Relaxed structures: Pnma Sn2S3(001) on R-3m GeSb2Te4(0001)

2 cells of Sn2S3(001) on 4 of GeSb2Te4(0001), with [010] along [10-10]; the film is strained by −1.8% and −4.9% in the plane and +4.0% along its normal. The learned potential PET-MAD placed the film on the substrate, for up to three pairs of terminations. DFT then relaxed up to 6 Å on each side of the interface, with the rest of the substrate held and the rest of the film rigid, and the same atoms of each slab alone.

The strained slab of Pnma Sn2S3(001) alone (48 S and 32 Sn atoms), relaxed in r2SCAN+rVV10:
80
Lattice="0 7.3783 0 -8.5197 0 0 0 0 43.2" pbc="T T F"
S -1.092 3.125 7.457
S -1.091 6.814 7.457
Sn -7.914 1.28 8.183
Sn -7.913 4.97 8.184
S -3.913 1.28 9.036
S -3.912 4.97 9.036
Sn -2.264 3.125 9.69
Sn -2.263 6.814 9.69
S -0.673 1.281 10.488
S -0.674 4.969 10.488
S -6.522 3.126 10.648
S -6.522 6.816 10.648
Sn -4.94 1.281 11.416
Sn -4.94 4.971 11.416
S -3.288 3.125 12.1
S -3.287 6.814 12.1
Sn -7.796 3.137 13.033
Sn -7.796 6.827 13.033
S -6.056 1.28 13.687
S -6.056 4.97 13.687
S -1.798 1.273 14.84
S -1.798 4.962 14.84
Sn -3.538 3.134 15.493
Sn -3.538 6.823 15.493
S -7.591 3.117 16.385
S -7.591 6.806 16.385
Sn -0.7 1.28 17.116
Sn -0.7 4.969 17.116
S -2.251 3.122 17.908
S -2.251 6.811 17.908
S -4.924 1.276 17.958
S -4.924 4.965 17.958
Sn -6.48 3.12 18.743
Sn -6.48 6.809 18.743
S -8.106 1.284 19.475
S -8.106 4.973 19.475
Sn -3.642 1.267 20.373
Sn -3.642 4.956 20.373
S -5.382 3.123 21.022
S -5.382 6.812 21.022
S -1.12 3.12 22.169
S -1.12 6.809 22.169
Sn -7.904 1.262 22.826
Sn -7.904 4.951 22.826
S -3.84 1.27 23.726
S -3.84 4.959 23.726
Sn -2.21 3.108 24.452
Sn -2.21 6.797 24.452
S -0.658 1.263 25.246
S -0.658 4.952 25.246
S -6.518 3.132 25.29
S -6.518 6.821 25.29
Sn -4.964 1.287 26.08
Sn -4.964 4.976 26.08
S -3.333 3.124 26.804
S -3.333 6.813 26.804
Sn -7.796 3.137 27.707
Sn -7.796 6.827 27.707
S -6.056 1.28 28.361
S -6.056 4.97 28.361
S -1.798 1.273 29.514
S -1.798 4.962 29.514
Sn -3.538 3.134 30.168
Sn -3.538 6.823 30.168
S -7.548 3.123 31.095
S -7.548 6.812 31.095
Sn -0.673 1.278 31.781
Sn -0.673 4.968 31.781
S -2.256 3.124 32.532
S -2.256 6.813 32.532
S -4.944 1.278 32.706
S -4.944 4.967 32.706
Sn -6.534 3.122 33.507
Sn -6.534 6.811 33.507
S -8.18 1.278 34.167
S -8.18 4.967 34.167
Sn -3.643 1.277 34.997
Sn -3.643 4.966 34.997
S -5.342 3.121 35.732
S -5.342 6.81 35.732
